Relaxed surfaces of BScP2 (I-42d)

Miller indices refer to the conventional cell with roughly a = 5.7 Å, c = 7.9 Å. A slab's termination, or an adsorbate's site, needn't be the most stable one. Unless it was free, the lattice is the bulk crystal's, which may come from another functional.

A (001) slab (8 B, 16 P and 8 Sc atoms), relaxed in r2SCAN with the first 14 atoms held:
32
Lattice="5.9748 0 0 0 5.9748 0 0 0 28.5796" pbc="T T F"
Sc 0 0 11.725
B 2.987 2.987 11.725
P 2.028 1.494 12.58
P 3.947 4.481 12.58
B 2.987 0 13.435
Sc 0 2.987 13.435
P 4.481 0.96 14.29
P 1.494 5.015 14.29
B 0 0 15.145
Sc 2.987 2.987 15.145
P 0.96 1.494 16
P 5.015 4.481 16
Sc 2.987 0 16.855
B 0 2.987 16.855
P 3.78 0.62 7.741
B 5.355 5.924 8.516
Sc 2.811 2.678 8.8
P 4.976 4.12 8.842
P 0.753 1.017 9.293
B 0.007 2.785 9.889
Sc 3.072 5.765 10.086
P 1.384 3.842 10.83
P 4.433 1.969 10.893
P 4.372 2.133 17.749
P 1.446 4.006 17.687
Sc 0.084 0.21 18.493
B 2.994 3.19 18.69
P 3.74 4.957 19.286
P 1.989 1.855 19.738
Sc 5.799 3.297 19.779
B 2.368 0.051 20.063
P 0.792 5.355 20.838
